Relaxed crystal structures

HoHgCd (Immm), relaxed in r2SCAN:
{"group": "Immm", "cell": {"a": 4.852, "b": 6.882, "c": 8.442}, "sites": [["Ho", "4g", 0, 0.2528, 0], ["Hg", "4i", 0, 0, 0.3306], ["Cd", "4j", 0.5, 0, 0.1649]]}

Ho2Hg (Pnma), relaxed in r2SCAN:
{"group": "Pnma", "cell": {"a": 7.003, "b": 5.053, "c": 9.065}, "sites": [["Ho", "4c", 0.8295, 0.25, 0.0781], ["Ho", "4c", 0.9864, 0.25, 0.6926], ["Hg", "4c", 0.2591, 0.25, 0.0978]]}

Ho3Hg (Pnma), relaxed in r2SCAN:
{"group": "Pnma", "cell": {"a": 7.011, "b": 9.966, "c": 6.614}, "sites": [["Ho", "4c", 0.0074, 0.25, 0.8837], ["Ho", "8d", 0.193, 0.0469, 0.3151], ["Hg", "4c", 0.9072, 0.25, 0.4468]]}

Ho3Hg (Pnma), relaxed in PBE:
{"group": "Pnma", "cell": {"a": 6.917, "b": 10.026, "c": 6.688}, "sites": [["Ho", "4c", -0.0052, 0.25, 0.8903], ["Ho", "8d", 0.1967, 0.0422, 0.31], ["Hg", "4c", 0.9123, 0.25, 0.4503]]}

Ho3Hg (I-4), relaxed in r2SCAN:
{"group": "I-4", "cell": {"a": 12.092, "c": 6.272}, "sites": [["Ho", "8g", 0.0817, 0.1178, 0.2428], ["Ho", "8g", 0.3641, 0.0468, 0.9668], ["Ho", "8g", 0.1538, 0.2158, 0.748], ["Hg", "8g", 0.3019, 0.0649, 0.4796]]}

Ho3Hg (P21/m), relaxed in r2SCAN:
{"group": "P2_1/m", "cell": {"a": 6.831, "b": 5.152, "c": 6.647, "beta": 106.34}, "sites": [["Ho", "2e", 0.2138, 0.25, 0.1376], ["Ho", "2e", 0.8797, 0.25, 0.5699], ["Ho", "2e", 0.4144, 0.25, 0.7092], ["Hg", "2e", 0.7654, 0.25, 0.1064]]}

Ho3Hg (P63/mmc), relaxed in r2SCAN:
{"group": "P6_3/mmc", "cell": {"a": 6.717, "c": 5.507}, "sites": [["Ho", "6h", 0.828, 0.656, 0.25], ["Hg", "2c", "1/3", "2/3", 0.25]]}

Ho3Hg (Pm), relaxed in r2SCAN:
{"group": "Pm", "cell": {"a": 6.822, "b": 5.139, "c": 9.54, "beta": 86.85}, "sites": [["Ho", "1a", 0.8, 0, 0.078], ["Ho", "1a", 0.3605, 0, 0.4416], ["Ho", "1a", 0.9825, 0, 0.6954], ["Ho", "1a", 0.4699, 0, 0.8019], ["Ho", "1a", 0.2635, 0, 0.1204], ["Hg", "1a", 0.7975, 0, 0.4005], ["Ho", "1b", 0.6725, 0.5, 0.5844], ["Ho", "1b", 0.1281, 0.5, 0.9274], ["Ho", "1b", 0.527, 0.5, 0.217], ["Ho", "1b", 0.0386, 0.5, 0.3172], ["Hg", "1b", 0.2305, 0.5, 0.6118], ["Hg", "1b", 0.6883, 0.5, 0.9049]]}

Ho3Hg (Pmc21), relaxed in r2SCAN:
{"group": "Pmc2_1", "cell": {"a": 5.116, "b": 12.742, "c": 6.888}, "sites": [["Ho", "2a", 0, 0.9612, 0.986], ["Ho", "2b", 0.5, 0.1202, 0.1643], ["Ho", "2a", 0, 0.2404, 0.8223], ["Ho", "2b", 0.5, 0.398, 0.0021], ["Ho", "2b", 0.5, 0.3219, 0.5034], ["Ho", "2a", 0, 0.4712, 0.2862], ["Hg", "2b", 0.5, 0.1121, 0.7314], ["Hg", "2a", 0, 0.2398, 0.2576]]}
